Relaxed structures from a DFT study of S at the coincidence interface of Cu(111) with N-terminated wurtzite AlN(000-1)

They can include metastable forms and reference structures, such as a clean host or a free molecule. Learned potentials proposed many of the starting structures, and made any amorphous part.

A periodic cell (Al36Cu87N36S), relaxed in r2SCAN with the first 31 atoms held:
160
Lattice="8.849 2.1896 0 -6.3207 6.5687 0 0 0 24.7168" pbc="T T T"
N 1.268 1.197 20.802
N 4.221 1.946 20.802
N 7.165 2.668 20.793
N -0.849 3.388 20.788
N 2.096 4.128 20.802
N 5.052 4.867 20.788
N -2.939 5.585 20.788
N -0.002 6.317 20.793
N 2.95 7.044 20.793
Al 0.83 2.898 21.421
Al 3.788 3.657 21.421
Al -4.21 4.382 21.43
Al 6.73 4.368 21.43
Al -1.256 5.09 21.43
Al 1.677 5.837 21.444
Al -3.354 7.285 21.421
Al -0.411 8.023 21.444
Al 2.526 8.738 21.444
Cu -1.247 3.169 23.728
Cu 5.062 5.321 23.728
Cu -2.551 5.35 23.728
Cu -0.003 0.985 23.821
Cu 6.315 3.136 23.768
Cu 0.018 5.347 23.768
Cu 2.548 5.335 23.821
Cu -5.069 5.356 23.768
Cu -1.281 7.52 23.821
Cu 1.264 7.533 23.75
Cu 2.514 0.971 23.884
Cu 3.793 3.137 23.884
Cu 1.278 3.162 23.884
Cu -3.799 4.612 1.118
Cu -1.263 4.627 1.118
Cu 6.332 4.614 1.12
Cu -0.005 2.434 1.173
Cu 2.532 2.427 1.215
Cu 5.074 2.418 1.184
Cu 7.586 2.419 1.162
Cu 1.268 4.634 1.184
Cu 3.804 4.622 1.168
Cu -5.07 6.798 1.183
Cu -2.527 6.795 1.172
Cu 0.009 6.809 1.164
Cu 2.524 6.811 1.163
Cu -1.266 1.702 3.214
Cu 1.263 1.697 3.229
Cu 3.806 1.695 3.233
Cu 6.329 1.699 3.232
Cu -2.522 3.895 3.183
Cu -0.003 3.898 3.215
Cu 2.535 3.9 3.231
Cu 5.067 3.899 3.209
Cu -3.786 6.074 3.215
Cu -1.253 6.076 3.219
Cu 1.268 6.087 3.232
Cu 3.799 6.088 3.213
Cu 2.527 8.27 3.231
Cu 0.004 0.982 5.289
Cu 2.535 0.972 5.282
Cu -1.261 3.172 5.275
Cu 1.273 3.165 5.264
Cu 3.809 3.162 5.272
Cu 6.322 3.169 5.282
Cu -5.049 5.359 5.283
Cu -2.524 5.35 5.282
Cu 0.008 5.358 5.296
Cu 2.538 5.361 5.283
Cu 5.07 5.359 5.269
Cu -1.255 7.541 5.292
Cu 1.27 7.554 5.297
Cu 2.544 2.435 7.325
Cu 0.032 2.466 7.331
Cu 7.603 2.469 7.343
Cu -3.798 4.614 7.339
Cu 1.276 4.613 7.324
Cu 3.797 4.606 7.316
Cu 6.337 4.632 7.331
Cu -5.042 6.815 7.348
Cu -2.526 6.824 7.345
Cu 0.007 6.834 7.346
Cu 2.531 6.817 7.325
Cu 5.076 2.436 7.357
Cu -1.263 4.639 7.357
Cu 1.301 1.685 9.416
Cu 3.816 1.741 9.433
Cu -1.181 1.765 9.379
Cu 2.515 3.848 9.399
Cu -2.517 3.908 9.433
Cu -0.013 3.941 9.441
Cu 5.078 3.962 9.407
Cu -3.755 6.034 9.425
Cu 3.767 6.034 9.362
Cu -1.259 6.16 9.417
Cu 2.604 8.298 9.432
Cu 6.334 1.89 9.505
S 1.227 6.449 9.666
Cu 2.623 0.837 11.416
Cu 0.009 0.902 11.441
Cu 1.143 3.08 11.421
Cu 3.828 3.398 11.42
Cu -3.98 4.396 11.401
Cu 6.508 4.489 11.4
Cu -1.412 4.818 11.414
Cu 2.255 5.385 11.397
Cu -1.244 7.669 11.463
Cu 1.211 7.651 11.669
N 8.788 2.18 13.222
N -0.419 7.97 13.241
N 0.839 2.902 13.322
N 3.795 3.62 13.337
N 6.717 4.365 13.307
N -1.269 5.077 13.302
N 1.707 5.827 13.257
N 4.634 6.563 13.301
N -3.389 7.279 13.323
Al 0.006 6.266 13.847
Al 2.959 7.055 13.838
Al 1.244 1.193 13.871
Al 4.206 1.918 13.882
Al 7.114 2.672 13.862
Al -0.853 3.376 13.858
Al 2.11 4.117 13.88
Al 5.039 4.86 13.866
Al -2.948 5.58 13.861
N 1.248 1.192 15.779
N 4.214 1.923 15.786
N 7.145 2.654 15.768
N -0.849 3.382 15.779
N 2.102 4.121 15.789
N 5.045 4.854 15.785
N -2.95 5.581 15.78
N 0.003 6.302 15.762
N 2.942 7.051 15.758
Al 0.835 2.902 16.374
Al 3.789 3.632 16.376
Al 6.73 4.363 16.369
Al -1.266 5.088 16.366
Al 1.687 5.827 16.371
Al 4.628 6.56 16.366
Al -3.38 7.279 16.374
Al -0.425 7.999 16.378
Al 2.512 8.742 16.377
N 0.84 2.903 18.287
N 3.788 3.635 18.289
N 6.735 4.362 18.28
N -1.263 5.093 18.279
N 1.685 5.828 18.281
N 4.63 6.561 18.279
N -3.375 7.287 18.287
N -0.424 8.01 18.285
N 2.52 8.745 18.284
Al 1.26 1.2 18.886
Al 4.213 1.934 18.886
Al 7.157 2.662 18.884
Al -0.849 3.389 18.875
Al 2.102 4.124 18.884
Al 5.051 4.858 18.874
Al -2.948 5.582 18.873
Al -0.001 6.309 18.883
Al 2.947 7.044 18.883

A periodic cell (Al36Cu87N36S), relaxed in r2SCAN with the first 31 atoms held:
160
Lattice="8.849 2.1896 0 -6.3207 6.5687 0 0 0 24.7168" pbc="T T T"
N 1.268 1.197 20.802
N 4.221 1.946 20.802
N 7.165 2.668 20.793
N -0.849 3.388 20.788
N 2.096 4.128 20.802
N 5.052 4.867 20.788
N -2.939 5.585 20.788
N -0.002 6.317 20.793
N 2.95 7.044 20.793
Al 0.83 2.898 21.421
Al 3.788 3.657 21.421
Al -4.21 4.382 21.43
Al 6.73 4.368 21.43
Al -1.256 5.09 21.43
Al 1.677 5.837 21.444
Al -3.354 7.285 21.421
Al -0.411 8.023 21.444
Al 2.526 8.738 21.444
Cu -1.247 3.169 23.728
Cu 5.062 5.321 23.728
Cu -2.551 5.35 23.728
Cu -0.003 0.985 23.821
Cu 6.315 3.136 23.768
Cu 0.018 5.347 23.768
Cu 2.548 5.335 23.821
Cu -5.069 5.356 23.768
Cu -1.281 7.52 23.821
Cu 1.264 7.533 23.75
Cu 2.514 0.971 23.884
Cu 3.793 3.137 23.884
Cu 1.278 3.162 23.884
Cu -3.795 4.605 1.122
Cu -1.26 4.619 1.125
Cu 6.334 4.61 1.12
Cu -0.001 2.426 1.177
Cu 2.534 2.42 1.214
Cu 5.075 2.413 1.185
Cu 7.588 2.415 1.164
Cu 1.269 4.625 1.188
Cu 3.805 4.615 1.173
Cu -5.066 6.791 1.188
Cu -2.523 6.789 1.175
Cu 0.011 6.801 1.167
Cu 2.526 6.805 1.165
Cu -1.264 1.692 3.218
Cu 1.272 1.686 3.239
Cu 3.808 1.681 3.238
Cu 6.329 1.684 3.231
Cu -2.521 3.881 3.194
Cu 0 3.879 3.224
Cu 2.537 3.883 3.236
Cu 5.069 3.884 3.214
Cu -3.779 6.06 3.221
Cu -1.251 6.061 3.227
Cu 1.271 6.068 3.236
Cu 3.801 6.073 3.217
Cu 2.528 8.257 3.232
Cu 0.008 0.97 5.281
Cu 2.544 0.952 5.295
Cu 3.81 3.145 5.279
Cu 6.331 3.148 5.277
Cu -1.256 3.161 5.293
Cu 1.278 3.156 5.289
Cu -5.051 5.341 5.279
Cu -2.515 5.336 5.298
Cu 0.01 5.335 5.307
Cu 2.542 5.336 5.294
Cu 5.071 5.341 5.277
Cu -1.253 7.518 5.304
Cu 1.266 7.52 5.292
Cu 0.032 2.437 7.34
Cu 2.55 2.415 7.336
Cu 5.082 2.419 7.343
Cu 7.618 2.408 7.318
Cu -3.801 4.596 7.333
Cu 3.812 4.58 7.339
Cu 6.35 4.589 7.332
Cu -5.049 6.797 7.339
Cu 2.535 6.784 7.339
Cu -1.256 4.629 7.406
Cu 1.272 4.609 7.371
Cu -2.513 6.796 7.383
Cu -0.006 6.791 7.385
Cu -2.568 3.832 9.348
Cu -1.173 1.663 9.361
Cu 1.317 1.655 9.415
Cu 3.828 1.748 9.415
Cu 6.407 1.732 9.388
Cu 2.508 3.879 9.424
Cu 5.126 3.868 9.439
Cu -3.797 6.028 9.387
Cu 3.762 6.005 9.401
Cu 1.246 6.082 9.42
Cu 2.58 8.202 9.422
Cu -0.009 3.883 9.454
Cu -1.268 6.153 9.569
Cu 0.063 0.845 11.414
Cu 2.704 0.87 11.403
Cu 5.231 1.337 11.415
Cu -2.218 2.418 11.387
Cu 1.193 3.067 11.424
Cu 3.832 3.391 11.425
Cu -3.87 4.465 11.386
Cu 2.435 5.416 11.428
S -1.471 4.815 11.496
Cu 1.319 7.554 11.489
N 8.806 2.197 13.223
N 1.707 5.846 13.223
N -0.439 7.987 13.25
N 0.845 2.921 13.325
N 3.788 3.636 13.341
N -4.213 4.378 13.302
N 6.721 4.371 13.309
N -1.277 5.07 13.254
N -3.384 7.286 13.32
Al 7.123 2.67 13.83
Al 0.031 6.311 13.82
Al 2.961 7.074 13.823
Al 1.248 1.206 13.864
Al 4.2 1.931 13.881
Al -0.839 3.335 13.883
Al 2.108 4.137 13.877
Al 5.043 4.865 13.863
Al -2.994 5.6 13.884
N -0.007 6.298 15.73
N 2.941 7.057 15.75
N 1.251 1.202 15.778
N 4.209 1.932 15.787
N 7.148 2.657 15.755
N -0.85 3.396 15.777
N 2.1 4.134 15.785
N 5.046 4.86 15.783
N -2.942 5.585 15.778
Al 0.84 2.909 16.375
Al 3.788 3.641 16.375
Al 6.728 4.362 16.365
Al -1.263 5.095 16.383
Al 1.684 5.836 16.365
Al 4.624 6.562 16.365
Al -3.38 7.289 16.378
Al -0.426 8.007 16.364
Al 2.512 8.749 16.369
N 0.84 2.908 18.284
N 3.787 3.639 18.287
N 6.736 4.366 18.275
N -1.262 5.098 18.281
N 1.682 5.833 18.274
N 4.63 6.565 18.275
N -3.374 7.289 18.286
N -0.423 8.011 18.274
N 2.521 8.749 18.278
Al 1.259 1.203 18.887
Al 4.214 1.937 18.885
Al 7.157 2.664 18.882
Al -0.849 3.389 18.879
Al 2.101 4.129 18.885
Al 5.052 4.861 18.875
Al -2.95 5.585 18.879
Al 0 6.315 18.888
Al 2.946 7.049 18.883

A periodic cell (Al36Cu88N36S), relaxed in r2SCAN with the first 31 atoms held:
161
Lattice="8.849 2.1896 0 -6.3207 6.5687 0 0 0 24.7168" pbc="T T T"
N 1.268 1.197 20.802
N 4.221 1.946 20.802
N 7.165 2.668 20.793
N -0.849 3.388 20.788
N 2.096 4.128 20.802
N 5.052 4.867 20.788
N -2.939 5.585 20.788
N -0.002 6.317 20.793
N 2.95 7.044 20.793
Al 0.83 2.898 21.421
Al 3.788 3.657 21.421
Al -4.21 4.382 21.43
Al 6.73 4.368 21.43
Al -1.256 5.09 21.43
Al 1.677 5.837 21.444
Al -3.354 7.285 21.421
Al -0.411 8.023 21.444
Al 2.526 8.738 21.444
Cu -1.247 3.169 23.728
Cu 5.062 5.321 23.728
Cu -2.551 5.35 23.728
Cu -0.003 0.985 23.821
Cu 6.315 3.136 23.768
Cu 0.018 5.347 23.768
Cu 2.548 5.335 23.821
Cu -5.069 5.356 23.768
Cu -1.281 7.52 23.821
Cu 1.264 7.533 23.75
Cu 2.514 0.971 23.884
Cu 3.793 3.137 23.884
Cu 1.278 3.162 23.884
Cu -3.774 4.608 1.106
Cu -1.24 4.62 1.109
Cu 6.353 4.607 1.109
Cu 0.017 2.425 1.164
Cu 2.553 2.421 1.205
Cu 5.094 2.413 1.175
Cu 7.608 2.413 1.152
Cu 1.29 4.628 1.173
Cu 3.827 4.616 1.163
Cu -5.047 6.792 1.177
Cu -2.504 6.792 1.162
Cu 0.032 6.804 1.153
Cu 2.547 6.805 1.15
Cu -1.227 1.688 3.195
Cu 1.305 1.685 3.216
Cu 3.845 1.686 3.223
Cu 6.368 1.688 3.212
Cu -2.479 3.883 3.165
Cu 0.04 3.88 3.194
Cu 2.579 3.886 3.212
Cu 5.107 3.885 3.201
Cu -3.742 6.064 3.197
Cu -1.213 6.067 3.196
Cu 1.316 6.073 3.209
Cu 3.846 6.082 3.191
Cu 2.569 8.254 3.213
Cu -1.199 3.151 5.243
Cu 1.339 3.151 5.25
Cu 0.072 5.337 5.246
Cu 2.615 5.343 5.248
Cu 5.133 5.346 5.247
Cu 0.062 0.958 5.253
Cu 2.591 0.959 5.266
Cu 3.867 3.148 5.266
Cu 6.387 3.148 5.265
Cu -4.985 5.345 5.259
Cu -2.461 5.339 5.253
Cu -1.194 7.521 5.271
Cu 1.33 7.524 5.265
Cu 0.106 2.414 7.277
Cu 2.624 2.416 7.326
Cu 5.16 2.398 7.325
Cu 7.689 2.4 7.316
Cu -3.72 4.608 7.32
Cu -1.179 4.625 7.289
Cu 1.382 4.623 7.28
Cu 3.901 4.591 7.305
Cu 6.419 4.606 7.312
Cu -4.975 6.794 7.324
Cu -2.458 6.803 7.318
Cu 0.098 6.794 7.32
Cu 2.624 6.789 7.294
Cu 0.189 3.945 9.247
Cu -1.088 1.609 9.319
Cu -2.51 3.928 9.339
Cu 1.428 1.625 9.395
Cu 3.916 1.714 9.431
Cu 6.485 1.726 9.425
Cu 2.621 3.866 9.395
Cu 5.154 3.854 9.363
Cu 3.859 5.987 9.371
Cu -3.663 6.052 9.419
Cu 1.355 6.095 9.381
Cu -1.142 6.173 9.352
Cu 2.695 8.164 9.405
S -1.08 3.234 10.882
Cu 0.291 0.641 11.445
Cu 1.222 3.024 11.415
Cu 3.845 3.309 11.422
Cu -4.499 4.91 11.439
Cu 2.407 5.327 11.433
Cu -1.021 7.788 11.446
Cu 2.811 0.818 11.456
Cu 6.47 3.596 11.454
Cu -1.911 5.303 11.45
Cu 1.389 7.489 11.532
N 1.675 5.849 13.227
N 8.8 2.186 13.289
N 0.821 2.914 13.337
N 3.758 3.637 13.326
N 6.676 4.308 13.325
N -1.337 5.102 13.322
N 4.595 6.584 13.298
N -0.451 7.985 13.308
N 2.907 0.732 13.388
Al -0.903 3.375 13.812
Al 5.02 4.872 13.836
Al -0.035 6.27 13.839
Al 1.224 1.22 13.916
Al 4.185 1.938 13.911
Al 7.117 2.646 13.915
Al 2.074 4.133 13.883
Al -2.997 5.593 13.92
Al 2.927 7.055 13.888
N 1.23 1.204 15.816
N 4.195 1.938 15.811
N 7.137 2.648 15.809
N -0.875 3.387 15.758
N 2.082 4.135 15.79
N 5.023 4.866 15.775
N -2.982 5.589 15.82
N -0.016 6.302 15.767
N 2.919 7.05 15.791
Al 2.923 0.725 16.396
Al 0.808 2.917 16.373
Al 3.772 3.648 16.381
Al 6.709 4.368 16.359
Al -1.285 5.088 16.362
Al 1.66 5.831 16.389
Al 4.606 6.557 16.387
Al -0.444 7.998 16.39
Al 2.501 8.746 16.404
N 0.827 2.911 18.289
N 3.777 3.642 18.294
N 6.723 4.367 18.278
N -1.273 5.095 18.279
N 1.672 5.83 18.293
N 4.618 6.561 18.293
N -3.384 7.293 18.303
N -0.435 8.01 18.295
N 2.513 8.748 18.303
Al 1.25 1.207 18.889
Al 4.204 1.939 18.888
Al 7.146 2.666 18.882
Al -0.861 3.391 18.874
Al 2.091 4.127 18.887
Al 5.043 4.86 18.878
Al -2.957 5.584 18.874
Al -0.013 6.309 18.886
Al 2.937 7.045 18.89

A slab (Al36Cu88N36S, net moment 1.8 μB), relaxed in r2SCAN with the first 31 atoms held:
161
Lattice="8.849 2.1896 0 -6.3207 6.5687 0 0 0 35.87" pbc="T T F"
N 1.267 1.196 14.029
N 4.219 1.945 14.029
N 7.164 2.667 14.021
N -0.851 3.387 14.015
N 2.095 4.127 14.029
N 5.051 4.865 14.015
N -2.94 5.584 14.015
N -0.003 6.316 14.021
N 2.949 7.043 14.021
Al 0.829 2.896 14.648
Al 3.787 3.656 14.648
Al -3.355 7.284 14.648
Al -4.211 4.38 14.658
Al 6.729 4.367 14.658
Al -1.257 5.089 14.658
Al 1.676 5.836 14.672
Al -0.412 8.021 14.672
Al 2.525 8.737 14.672
Cu -0.004 0.984 17.049
Cu 6.314 3.134 16.995
Cu -1.249 3.168 16.955
Cu -2.552 5.348 16.955
Cu 0.017 5.346 16.995
Cu 2.546 5.334 17.049
Cu 5.061 5.319 16.955
Cu -5.071 5.355 16.995
Cu -1.282 7.519 17.049
Cu 1.263 7.531 16.978
Cu 2.513 0.97 17.111
Cu 3.792 3.136 17.111
Cu 1.276 3.161 17.111
S -0.421 1.692 5.609
N -0.064 0.255 6.459
N -1.843 2.103 6.458
N 0.647 2.719 6.46
N 3.797 3.615 6.524
N -4.196 4.386 6.52
N 1.662 5.834 6.526
N -1.261 5.087 6.676
N -3.38 7.291 6.681
N -0.413 8.025 6.664
Al 2.119 4.136 6.879
Al 5.038 4.861 6.876
Al 2.955 7.028 6.877
Al 4.219 1.935 7.03
Al -2.949 5.582 7.03
Al -0.003 6.319 7.028
Al 1.363 1.177 7.289
Al 7.085 2.589 7.282
Al -0.867 3.497 7.286
N 2.069 4.09 8.896
N 5.103 4.841 8.895
N 2.936 7.094 8.894
N 4.213 1.933 9.03
N -2.948 5.589 9.029
N -0.003 6.316 9.028
N 1.255 1.208 9.119
N 7.169 2.672 9.113
N -0.841 3.385 9.117
Al 3.788 3.648 9.486
Al 1.693 5.826 9.485
Al 4.627 6.553 9.482
Al -1.27 5.125 9.609
Al -3.345 7.281 9.615
Al -0.442 7.998 9.61
Al 0.859 2.925 9.662
Al 6.718 4.373 9.656
Al 2.532 8.725 9.659
N 3.786 3.651 11.466
N 6.728 4.369 11.545
N -1.263 5.099 11.528
N 1.696 5.825 11.462
N 4.625 6.553 11.458
N -3.368 7.288 11.536
N -0.425 8.015 11.53
N 2.528 8.739 11.548
N 0.848 2.913 11.553
Al 1.27 1.2 12.116
Al 4.212 1.95 12.09
Al 7.155 2.66 12.111
Al -0.849 3.4 12.105
Al 2.116 4.14 12.096
Al 5.036 4.864 12.086
Al -2.956 5.575 12.08
Al 0.012 6.311 12.085
Al 2.953 7.028 12.091
Cu -0.01 2.426 19.12
Cu 5.067 2.409 19.133
Cu 7.581 2.412 19.109
Cu -3.804 4.605 19.062
Cu -1.267 4.618 19.062
Cu 1.264 4.626 19.133
Cu 3.799 4.612 19.12
Cu 6.326 4.604 19.063
Cu -5.075 6.793 19.132
Cu -2.533 6.79 19.12
Cu 0.004 6.802 19.109
Cu 2.52 6.804 19.109
Cu 2.526 2.42 19.165
Cu -2.536 3.874 21.124
Cu -1.279 1.681 21.159
Cu 1.25 1.683 21.188
Cu 3.791 1.679 21.189
Cu 6.319 1.68 21.183
Cu -0.012 3.879 21.163
Cu 2.523 3.882 21.189
Cu 5.055 3.876 21.165
Cu -3.8 6.057 21.164
Cu -1.264 6.059 21.159
Cu 1.259 6.07 21.183
Cu 3.786 6.072 21.16
Cu 2.516 8.251 21.182
Cu -0.018 0.951 23.241
Cu 2.513 0.95 23.239
Cu -1.278 3.143 23.21
Cu 3.788 3.141 23.238
Cu 6.311 3.138 23.24
Cu 1.254 3.15 23.239
Cu -5.071 5.336 23.242
Cu -2.536 5.33 23.211
Cu -0.006 5.336 23.241
Cu 2.521 5.342 23.242
Cu 5.048 5.337 23.21
Cu -1.268 7.516 23.242
Cu 1.254 7.522 23.258
Cu -0.014 2.411 25.276
Cu 2.515 2.409 25.297
Cu 5.053 2.401 25.312
Cu 7.574 2.397 25.326
Cu -3.801 4.602 25.273
Cu -1.275 4.593 25.272
Cu 1.254 4.611 25.313
Cu 3.783 4.599 25.277
Cu 6.304 4.6 25.27
Cu -5.08 6.783 25.314
Cu -2.543 6.784 25.28
Cu -0.004 6.795 25.329
Cu 2.504 6.793 25.328
Cu -1.3 1.676 27.308
Cu 1.233 1.68 27.337
Cu 3.785 1.655 27.339
Cu -2.54 3.863 27.327
Cu -0.016 3.853 27.346
Cu 2.531 3.88 27.338
Cu 5.037 3.875 27.345
Cu -1.267 6.032 27.314
Cu 3.792 6.074 27.31
Cu -3.793 6.054 27.353
Cu 6.301 1.707 27.454
Cu 1.227 6.033 27.458
Cu 2.546 8.234 27.457
Cu 2.437 0.938 29.335
Cu -0.146 1.122 29.326
Cu 3.833 3.079 29.335
Cu 1.278 3.216 29.335
Cu -3.828 4.573 29.308
Cu -1.268 4.611 29.308
Cu 6.329 4.566 29.307
Cu 2.729 5.359 29.327
Cu -1.357 7.315 29.327
Cu 1.249 7.52 29.38

A slab (Al36Cu87N36S, net moment 5.9 μB), relaxed in r2SCAN with the first 31 atoms held:
160
Lattice="8.849 2.1896 0 -6.3207 6.5687 0 0 0 35.87" pbc="T T F"
N 1.267 1.196 14.029
N 4.219 1.945 14.029
N 7.164 2.667 14.021
N -0.851 3.387 14.015
N 2.095 4.127 14.029
N 5.051 4.865 14.015
N -2.94 5.584 14.015
N -0.003 6.316 14.021
N 2.949 7.043 14.021
Al 0.829 2.896 14.648
Al 3.787 3.656 14.648
Al -3.355 7.284 14.648
Al -4.211 4.38 14.658
Al 6.729 4.367 14.658
Al -1.257 5.089 14.658
Al 1.676 5.836 14.672
Al -0.412 8.021 14.672
Al 2.525 8.737 14.672
Cu -0.004 0.984 17.049
Cu 6.314 3.134 16.995
Cu -1.249 3.168 16.955
Cu -2.552 5.348 16.955
Cu 0.017 5.346 16.995
Cu 2.546 5.334 17.049
Cu 5.061 5.319 16.955
Cu -5.071 5.355 16.995
Cu -1.282 7.519 17.049
Cu 1.263 7.531 16.978
Cu 2.513 0.97 17.111
Cu 3.792 3.136 17.111
Cu 1.276 3.161 17.111
N 0.842 2.909 6.502
N 4.634 6.559 6.501
N -0.423 8.018 6.5
N 3.791 3.639 6.729
N 6.74 4.369 6.729
N -1.265 5.098 6.729
N 1.685 5.828 6.728
N -3.372 7.288 6.73
N 2.527 8.749 6.728
Al 1.244 1.284 7.069
Al 4.29 1.914 7.068
Al 7.103 2.61 7.066
Al -0.766 3.373 7.068
Al 2.048 4.069 7.069
Al 5.035 4.934 7.067
Al -3.008 5.529 7.067
Al -0.02 6.394 7.066
Al 3.026 7.024 7.066
N 1.265 1.201 9.017
N 4.208 1.938 9.017
N 7.166 2.669 9.014
N -0.848 3.396 9.016
N 2.109 4.129 9.017
N 5.055 4.851 9.016
N -2.946 5.59 9.016
N 0.001 6.31 9.015
N 2.943 7.047 9.014
Al 0.842 2.908 9.585
Al 3.79 3.639 9.596
Al 6.74 4.368 9.591
Al -1.264 5.098 9.592
Al 1.685 5.829 9.594
Al 4.634 6.56 9.58
Al -3.372 7.289 9.596
Al -0.423 8.018 9.583
Al 2.527 8.748 9.594
N 0.842 2.907 11.512
N 3.789 3.64 11.519
N 6.738 4.367 11.511
N -1.262 5.097 11.512
N 1.685 5.829 11.515
N 4.634 6.562 11.505
N -3.37 7.289 11.519
N -0.423 8.017 11.508
N 2.526 8.749 11.515
Al 1.263 1.203 12.103
Al 4.216 1.938 12.104
Al 7.161 2.665 12.099
Al -0.847 3.392 12.093
Al 2.102 4.127 12.104
Al 5.054 4.86 12.094
Al -2.947 5.584 12.094
Al 0 6.315 12.099
Al 2.949 7.046 12.099
Cu -0.011 2.423 19.12
Cu 5.065 2.409 19.133
Cu 7.579 2.411 19.108
Cu -3.804 4.603 19.066
Cu -1.269 4.616 19.065
Cu 1.263 4.623 19.133
Cu 3.797 4.611 19.121
Cu 6.325 4.604 19.065
Cu -5.074 6.791 19.131
Cu -2.532 6.788 19.119
Cu 0.003 6.8 19.108
Cu 2.519 6.802 19.109
Cu 2.525 2.418 19.16
Cu -2.535 3.874 21.133
Cu -1.277 1.683 21.162
Cu 1.253 1.686 21.189
Cu 3.788 1.681 21.188
Cu 6.317 1.683 21.176
Cu -0.013 3.874 21.166
Cu 2.523 3.877 21.189
Cu 5.053 3.879 21.167
Cu -3.796 6.059 21.165
Cu -1.266 6.059 21.162
Cu 1.256 6.066 21.177
Cu 3.787 6.07 21.162
Cu 2.52 8.252 21.176
Cu -0.012 0.953 23.236
Cu 2.512 0.95 23.248
Cu -1.278 3.14 23.223
Cu 1.257 3.149 23.248
Cu 3.788 3.137 23.246
Cu 6.309 3.143 23.235
Cu -5.064 5.333 23.236
Cu -2.535 5.329 23.223
Cu -0.01 5.33 23.236
Cu 2.52 5.334 23.235
Cu 5.047 5.335 23.222
Cu -1.273 7.52 23.234
Cu 1.255 7.522 23.234
Cu -0.009 2.413 25.286
Cu 2.515 2.407 25.321
Cu 5.055 2.405 25.317
Cu 7.579 2.407 25.291
Cu -3.803 4.596 25.292
Cu -1.278 4.594 25.294
Cu 1.248 4.608 25.319
Cu 3.782 4.59 25.284
Cu 6.308 4.598 25.293
Cu -5.077 6.777 25.318
Cu -2.548 6.786 25.286
Cu -0.018 6.791 25.292
Cu 2.514 6.78 25.291
Cu -1.27 1.685 27.326
Cu 3.786 6.041 27.325
Cu -1.289 6.052 27.326
Cu 1.239 1.644 27.358
Cu 3.812 1.677 27.358
Cu 6.338 1.709 27.361
Cu -2.539 3.863 27.351
Cu -0.014 3.888 27.374
Cu 2.496 3.889 27.358
Cu 5.067 3.853 27.373
Cu -3.826 6.037 27.375
Cu 1.206 6.063 27.361
Cu 2.53 8.199 27.362
Cu -1.295 3.102 29.324
Cu -2.502 5.322 29.324
Cu 5.027 5.354 29.323
Cu -0.047 0.854 29.355
Cu 2.616 0.961 29.355
Cu 1.218 3.037 29.354
Cu 3.713 3.211 29.353
Cu 2.454 5.397 29.354
Cu -1.182 7.53 29.355
S 1.25 7.512 29.394
